Relaxed surfaces of HoAl3 (Pm-3m)

Miller indices refer to the conventional cell with roughly a = 4.2 Å. A slab's termination, or an adsorbate's site, needn't be the most stable one. Unless it was free, the lattice is the bulk crystal's, which may come from another functional.

A (100) slab with Al6 beyond the crystal's formula (Al12Ho2), relaxed in r2SCAN:
14
Lattice="4.2187 0 0 0 4.2187 0 0 0 27.996" pbc="T T F"
Al 2.109 2.109 7.624
Al 0 0 7.785
Al 2.109 0 9.671
Al 0 2.109 9.671
Al 2.109 2.109 11.849
Ho 0 0 11.888
Al 2.109 0 13.998
Al 0 2.109 13.998
Ho 0 0 16.108
Al 2.109 2.109 16.147
Al 2.109 0 18.325
Al 0 2.109 18.325
Al 0 0 20.211
Al 2.109 2.109 20.372

A (100) slab with Al4 beyond the crystal's formula (Al22Ho6), relaxed in r2SCAN:
28
Lattice="4.2187 0 0 0 8.4373 0 0 0 27.996" pbc="T T F"
Ho 0 4.219 7.506
Al 0 0 7.825
Al 2.109 1.961 7.757
Al 2.109 6.477 7.757
Al 2.109 0 9.718
Al 0 2.103 9.702
Al 2.109 4.219 9.685
Al 0 6.334 9.702
Ho 0 4.219 11.845
Ho 0 0 11.905
Al 2.109 2.116 11.873
Al 2.109 6.321 11.873
Al 2.109 0 13.998
Al 0 2.122 13.998
Al 2.109 4.219 13.998
Al 0 6.316 13.998
Ho 0 0 16.091
Al 2.109 2.116 16.123
Al 2.109 6.321 16.123
Ho 0 4.219 16.151
Al 2.109 0 18.278
Al 0 2.103 18.294
Al 2.109 4.219 18.311
Al 0 6.334 18.294
Al 0 0 20.171
Al 2.109 1.961 20.239
Al 2.109 6.477 20.239
Ho 0 4.219 20.49

A (100) slab with AlHo beyond the crystal's formula (Al10Ho4), relaxed in r2SCAN:
14
Lattice="4.2187 0 0 0 4.2187 0 0 0 27.996" pbc="T T F"
Ho 0 0 7.546
Al 2.109 2.109 7.857
Al 2.109 0 9.724
Al 0 2.109 9.724
Ho 0 0 11.863
Al 2.109 2.109 11.902
Al 2.109 0 13.998
Al 0 2.109 13.998
Ho 0 0 16.133
Al 2.109 2.109 16.094
Al 2.109 0 18.272
Al 0 2.109 18.272
Al 2.109 2.109 20.139
Ho 0 0 20.45
